Relaxed surfaces of AlLa2Br3 (P-3m1)

Miller indices refer to the conventional cell with roughly a = 4.3 Å, c = 24.7 Å. A slab's termination, or an adsorbate's site, needn't be the most stable one. Unless it was free, the lattice is the bulk crystal's, which may come from another functional.

A (0001) slab (2 Al, 6 Br and 4 La atoms), relaxed in r2SCAN:
12
Lattice="4.3059 0 0 -2.153 3.729 0 0 0 37.4469" pbc="T T F"
Br 2.153 1.243 7.825
La 0 0 9.632
Br 0 2.486 11.408
Br 2.153 1.243 14.612
La 0 0 16.489
Al 0 2.486 18.514
Al 2.153 1.243 18.933
La 0 0 20.958
Br 0 2.486 22.835
Br 2.153 1.243 26.039
La 0 0 27.815
Br 0 2.486 29.622
